Relaxed structures: Fm-3m NaH(100) on Pm-3m SrTiO3(100)

5 cells of NaH(100) on 4 of SrTiO3(100), with [031] along [010]; the film is strained by +3.7% and +3.7% in the plane and −1.2% along its normal. The learned potential PET-MAD placed the film on the substrate, for up to three pairs of terminations. DFT then relaxed up to 6 Å on each side of the interface, with the rest of the substrate held and the rest of the film rigid, and the same atoms of each slab alone.

The interface (40 H, 40 Na, 60 O, 20 Sr and 20 Ti atoms), relaxed in r2SCAN+rVV10:
180
Lattice="7.804 0 0 0 7.804 0 0 0 50.4" pbc="T T F"
O 1.948 1.948 7.08
O 5.85 1.948 7.08
O 1.948 5.85 7.08
O 5.85 5.85 7.08
Sr 0.004 0.002 7.288
Sr 3.906 0.002 7.288
Sr 0.004 3.904 7.288
Sr 3.906 3.904 7.288
O 3.901 1.949 9.026
O 7.803 1.949 9.026
Ti 1.952 1.952 8.98
Ti 5.854 1.952 8.98
O 1.95 3.9 9.025
O 5.852 3.9 9.025
Ti 1.952 5.854 8.98
O 3.901 5.851 9.026
Ti 5.854 5.854 8.98
O 7.803 5.851 9.026
O 1.95 7.802 9.025
O 5.852 7.802 9.025
Sr 0.002 0.001 11.034
Sr 3.904 0.001 11.034
O 1.95 1.949 10.991
O 5.852 1.949 10.991
Sr 0.002 3.903 11.034
Sr 3.904 3.903 11.034
O 1.95 5.851 10.991
O 5.852 5.851 10.991
O 1.951 0 12.927
O 5.853 0 12.927
O 0 1.951 12.927
Ti 1.951 1.951 12.927
O 3.902 1.951 12.927
Ti 5.853 1.951 12.927
O 1.951 3.902 12.927
O 5.853 3.902 12.927
O 0 5.853 12.927
Ti 1.951 5.853 12.927
O 3.902 5.853 12.927
Ti 5.853 5.853 12.927
Sr 0 0 14.877
Sr 3.902 0 14.877
O 1.951 1.951 14.877
O 5.853 1.951 14.877
Sr 0 3.902 14.877
Sr 3.902 3.902 14.877
O 1.951 5.853 14.877
O 5.853 5.853 14.877
O 1.951 0 16.828
O 5.853 0 16.828
O 0 1.951 16.828
Ti 1.951 1.951 16.828
O 3.902 1.951 16.828
Ti 5.853 1.951 16.828
O 1.951 3.902 16.828
O 5.853 3.902 16.828
O 0 5.853 16.828
Ti 1.951 5.853 16.828
O 3.902 5.853 16.828
Ti 5.853 5.853 16.828
Sr 0 0 18.779
Sr 3.902 0 18.779
O 1.951 1.951 18.779
O 5.853 1.951 18.779
Sr 0 3.902 18.779
Sr 3.902 3.902 18.779
O 1.951 5.853 18.779
O 5.853 5.853 18.779
O 5.768 0.003 20.743
O 7.803 1.858 20.701
Ti 1.94 1.96 20.718
O 3.901 2.036 20.747
Ti 5.86 1.956 20.717
O 1.865 3.9 20.703
O 5.943 3.905 20.704
Ti 1.936 5.847 20.717
O 3.907 5.769 20.747
Ti 5.856 5.842 20.717
O 0.004 5.948 20.702
O 2.039 7.802 20.743
Sr 3.901 -0.001 22.656
Sr 7.802 0 22.716
O 1.896 1.983 22.673
O 5.89 2.003 22.674
Sr 3.9 3.901 22.724
O 1.917 5.801 22.674
O 5.91 5.822 22.674
Sr 7.803 3.902 22.791
O 5.834 0.016 24.544
O 3.887 1.904 24.538
O 3.918 5.9 24.54
O 1.97 7.788 24.544
Ti 1.859 1.827 24.57
Ti 5.729 2.041 24.569
Ti 2.074 5.763 24.569
Ti 5.944 5.977 24.57
O 7.803 1.933 24.675
O 1.995 3.901 24.671
O 5.809 3.903 24.671
O 0.002 5.87 24.675
Na 3.902 0 26.117
H 1.999 1.588 26.604
H 5.487 1.905 26.605
H 2.315 5.899 26.605
H 5.806 6.217 26.606
Na 7.591 1.731 26.943
Na 2.168 3.69 26.943
Na 5.636 4.113 26.943
Na 0.212 6.071 26.944
H 0 3.901 27.389
Na 1.676 0.812 29.245
Na 4.713 2.224 29.244
Na 3.088 5.579 29.244
Na 6.125 6.99 29.244
H 7.115 1.452 29.272
H 2.447 3.211 29.273
H 5.356 4.59 29.273
H 0.689 6.348 29.273
H 3.902 7.803 29.299
Na 0 3.9 29.446
H 1.56 0.78 31.645
Na 7.023 1.56 31.645
H 4.682 2.34 31.645
Na 2.341 3.121 31.645
H 0 3.901 31.645
Na 5.462 4.682 31.645
H 3.121 5.462 31.645
Na 0.78 6.242 31.645
H 6.243 7.023 31.645
Na 3.901 7.803 31.645
Na 1.56 0.78 33.997
H 7.023 1.56 33.997
Na 4.682 2.34 33.997
H 2.341 3.121 33.997
Na 0 3.901 33.997
H 5.462 4.682 33.997
Na 3.121 5.462 33.997
H 0.78 6.242 33.997
Na 6.243 7.023 33.997
H 3.901 7.803 33.997
H 1.56 0.78 36.348
Na 7.023 1.56 36.348
H 4.682 2.34 36.348
Na 2.341 3.121 36.348
H 0 3.901 36.348
Na 5.462 4.682 36.348
H 3.121 5.462 36.348
Na 0.78 6.242 36.348
H 6.243 7.023 36.348
Na 3.901 7.803 36.348
Na 1.56 0.78 38.699
H 7.023 1.56 38.699
Na 4.682 2.34 38.699
H 2.341 3.121 38.699
Na 0 3.901 38.699
H 5.462 4.682 38.699
Na 3.121 5.462 38.699
H 0.78 6.242 38.699
Na 6.243 7.023 38.699
H 3.901 7.803 38.699
Na 3.912 0.007 41.047
H 1.558 0.783 41.043
Na 7.033 1.568 41.047
H 4.679 2.344 41.043
Na 2.351 3.129 41.047
H 7.801 3.905 41.043
Na 5.473 4.69 41.047
H 3.118 5.465 41.043
Na 0.79 6.25 41.047
H 6.24 7.026 41.043
H 3.896 0.001 43.41
Na 1.561 0.781 43.385
H 7.017 1.562 43.41
Na 4.683 2.342 43.385
H 2.335 3.123 43.41
Na 0 3.903 43.385
H 5.457 4.684 43.41
Na 3.122 5.464 43.385
H 0.774 6.244 43.41
Na 6.243 7.024 43.385

The strained slab of Fm-3m NaH(100) alone (40 H and 40 Na atoms), relaxed in r2SCAN+rVV10:
80
Lattice="7.804 0 0 0 7.804 0 0 0 30.24" pbc="T T F"
Na 3.902 0 6.91
H 1.549 0.782 6.888
Na 7.025 1.561 6.906
H 4.675 2.347 6.887
Na 2.339 3.124 6.907
H 7.796 3.903 6.881
Na 5.465 4.68 6.907
H 3.112 5.46 6.888
Na 0.779 6.241 6.907
H 6.238 7.024 6.888
H 3.895 0.001 9.256
Na 1.559 0.774 9.254
H 7.016 1.562 9.258
Na 4.677 2.338 9.255
H 2.335 3.121 9.258
Na 7.802 3.898 9.266
H 5.456 4.685 9.258
Na 3.123 5.459 9.255
H 0.775 6.244 9.258
Na 6.242 7.023 9.254
H 1.558 0.776 11.595
Na 7.02 1.557 11.595
H 4.679 2.337 11.595
Na 2.338 3.118 11.595
H 7.801 3.898 11.595
Na 5.46 4.678 11.595
H 3.118 5.459 11.595
Na 0.777 6.239 11.595
H 6.24 7.02 11.595
Na 3.899 7.8 11.595
Na 1.558 0.776 13.946
H 7.02 1.557 13.946
Na 4.679 2.337 13.946
H 2.338 3.118 13.946
Na 7.801 3.898 13.946
H 5.46 4.678 13.946
Na 3.118 5.459 13.946
H 0.777 6.239 13.946
Na 6.24 7.02 13.946
H 3.899 7.8 13.946
H 1.558 0.776 16.297
Na 7.02 1.557 16.297
H 4.679 2.337 16.297
Na 2.338 3.118 16.297
H 7.801 3.898 16.297
Na 5.46 4.678 16.297
H 3.118 5.459 16.297
Na 0.777 6.239 16.297
H 6.24 7.02 16.297
Na 3.899 7.8 16.297
Na 1.558 0.776 18.648
H 7.02 1.557 18.648
Na 4.679 2.337 18.648
H 2.338 3.118 18.648
Na 7.801 3.898 18.648
H 5.46 4.678 18.648
Na 3.118 5.459 18.648
H 0.777 6.239 18.648
Na 6.24 7.02 18.648
H 3.899 7.8 18.648
Na 3.909 0.004 20.996
H 1.555 0.78 20.992
Na 7.031 1.565 20.996
H 4.676 2.341 20.992
Na 2.348 3.126 20.996
H 7.798 3.901 20.992
Na 5.47 4.686 20.996
H 3.116 5.462 20.992
Na 0.787 6.247 20.996
H 6.237 7.023 20.992
Na 1.558 0.778 23.335
Na 4.68 2.339 23.335
Na 7.801 3.9 23.335
Na 3.119 5.46 23.335
Na 6.241 7.021 23.335
H 7.015 1.559 23.359
H 2.332 3.12 23.359
H 5.454 4.681 23.359
H 0.772 6.241 23.359
H 3.893 7.802 23.359

The interface (40 H, 40 Na, 60 O, 20 Sr and 20 Ti atoms), relaxed in r2SCAN+rVV10:
180
Lattice="7.804 0 0 0 7.804 0 0 0 50.4" pbc="T T F"
O 1.989 0.035 6.993
O 5.891 0.035 6.993
O 0.046 1.979 6.999
O 3.948 1.979 6.999
O 1.989 3.937 6.993
O 5.891 3.937 6.993
O 0.046 5.881 6.999
O 3.948 5.881 6.999
Ti 1.89 1.905 7.087
Ti 5.792 1.905 7.087
Ti 1.89 5.806 7.087
Ti 5.792 5.806 7.087
Sr 3.867 3.886 8.827
Sr 7.769 3.886 8.827
Sr 3.867 7.787 8.827
Sr 7.769 7.787 8.827
O 1.97 1.957 8.927
O 5.872 1.957 8.927
O 1.97 5.859 8.927
O 5.872 5.859 8.927
O 1.979 0.001 10.878
O 5.881 0.001 10.878
Ti 1.908 1.948 10.895
Ti 5.81 1.948 10.895
O 0.022 1.952 10.877
O 3.924 1.952 10.877
O 1.979 3.902 10.878
O 5.881 3.902 10.878
Ti 1.908 5.85 10.895
Ti 5.81 5.85 10.895
O 0.022 5.854 10.877
O 3.924 5.854 10.877
Sr 0 0 12.817
Sr 3.902 0 12.817
O 1.951 1.951 12.817
O 5.853 1.951 12.817
Sr 0 3.902 12.817
Sr 3.902 3.902 12.817
O 1.951 5.853 12.817
O 5.853 5.853 12.817
O 1.951 0 14.768
O 5.853 0 14.768
O 0 1.951 14.768
Ti 1.951 1.951 14.768
O 3.902 1.951 14.768
Ti 5.853 1.951 14.768
O 1.951 3.902 14.768
O 5.853 3.902 14.768
O 0 5.853 14.768
Ti 1.951 5.853 14.768
O 3.902 5.853 14.768
Ti 5.853 5.853 14.768
Sr 0 0 16.719
Sr 3.902 0 16.719
O 1.951 1.951 16.719
O 5.853 1.951 16.719
Sr 0 3.902 16.719
Sr 3.902 3.902 16.719
O 1.951 5.853 16.719
O 5.853 5.853 16.719
O 1.951 0 18.67
O 5.853 0 18.67
O 0 1.951 18.67
Ti 1.951 1.951 18.67
O 3.902 1.951 18.67
Ti 5.853 1.951 18.67
O 1.951 3.902 18.67
O 5.853 3.902 18.67
O 0 5.853 18.67
Ti 1.951 5.853 18.67
O 3.902 5.853 18.67
Ti 5.853 5.853 18.67
O 1.915 1.964 20.61
O 5.863 1.99 20.61
Sr -0.001 3.902 20.57
Sr 3.903 3.902 20.577
O 1.939 5.817 20.61
O 5.891 5.843 20.61
Sr 0 7.803 20.577
Sr 3.903 7.802 20.565
O 5.864 0.019 22.506
O 3.885 1.969 22.507
O 3.919 5.837 22.507
O 1.94 7.789 22.506
Ti 1.954 1.941 22.604
Ti 5.845 1.946 22.607
O 7.789 1.961 22.625
O 1.937 3.888 22.626
O 5.868 3.919 22.628
O 0.016 5.845 22.628
Ti 1.96 5.853 22.607
Ti 5.852 5.859 22.61
Sr 3.903 0.004 24.254
Sr 0.002 3.888 24.32
Sr 3.899 3.904 24.358
Sr 0.007 7.798 24.358
O 1.974 1.817 24.514
O 5.717 1.93 24.515
O 2.091 5.885 24.514
O 5.824 5.997 24.515
H 3.904 0.024 26.83
Na 1.865 1.419 26.813
Na 5.3 2.055 26.812
Na 2.514 5.798 26.81
Na 5.925 6.437 26.81
H 7.466 1.708 26.981
H 2.255 3.59 26.97
H 5.542 4.274 26.984
H 0.346 6.224 26.972
Na 0 3.955 27.448
Na 3.904 0.037 29.325
H 1.639 0.877 29.291
Na 7.11 1.51 29.343
H 4.74 2.3 29.292
Na 2.437 3.243 29.341
Na 5.368 4.633 29.347
H 3.064 5.577 29.288
Na 0.697 6.383 29.345
H 6.167 7.005 29.288
H 0.002 3.949 29.52
H 3.903 0.04 31.702
Na 1.562 0.821 31.702
H 7.025 1.601 31.702
Na 4.684 2.382 31.702
H 2.342 3.162 31.702
Na 0.001 3.942 31.702
H 5.464 4.723 31.702
Na 3.123 5.503 31.702
H 0.781 6.284 31.702
Na 6.244 7.064 31.702
Na 3.903 0.04 34.053
H 1.562 0.821 34.053
Na 7.025 1.601 34.053
H 4.684 2.382 34.053
Na 2.342 3.162 34.053
H 0.001 3.942 34.053
Na 5.464 4.723 34.053
H 3.123 5.503 34.053
Na 0.781 6.284 34.053
H 6.244 7.064 34.053
H 3.903 0.04 36.404
Na 1.562 0.821 36.404
H 7.025 1.601 36.404
Na 4.684 2.382 36.404
H 2.342 3.162 36.404
Na 0.001 3.942 36.404
H 5.464 4.723 36.404
Na 3.123 5.503 36.404
H 0.781 6.284 36.404
Na 6.244 7.064 36.404
Na 3.903 0.04 38.755
H 1.562 0.821 38.755
Na 7.025 1.601 38.755
H 4.684 2.382 38.755
Na 2.342 3.162 38.755
H 0.001 3.942 38.755
Na 5.464 4.723 38.755
H 3.123 5.503 38.755
Na 0.781 6.284 38.755
H 6.244 7.064 38.755
H 3.9 0.044 41.099
Na 1.572 0.829 41.103
H 7.022 1.605 41.099
Na 4.694 2.39 41.103
H 2.34 3.166 41.099
Na 0.011 3.95 41.103
H 5.461 4.726 41.099
Na 3.133 5.511 41.103
H 0.779 6.287 41.099
Na 6.255 7.072 41.103
Na 3.904 0.042 43.442
Na 7.025 1.603 43.442
Na 2.343 3.164 43.442
Na 5.465 4.724 43.442
Na 0.782 6.285 43.442
H 1.556 0.823 43.467
H 4.678 2.384 43.467
H 7.799 3.944 43.467
H 3.117 5.505 43.467
H 6.239 7.066 43.467
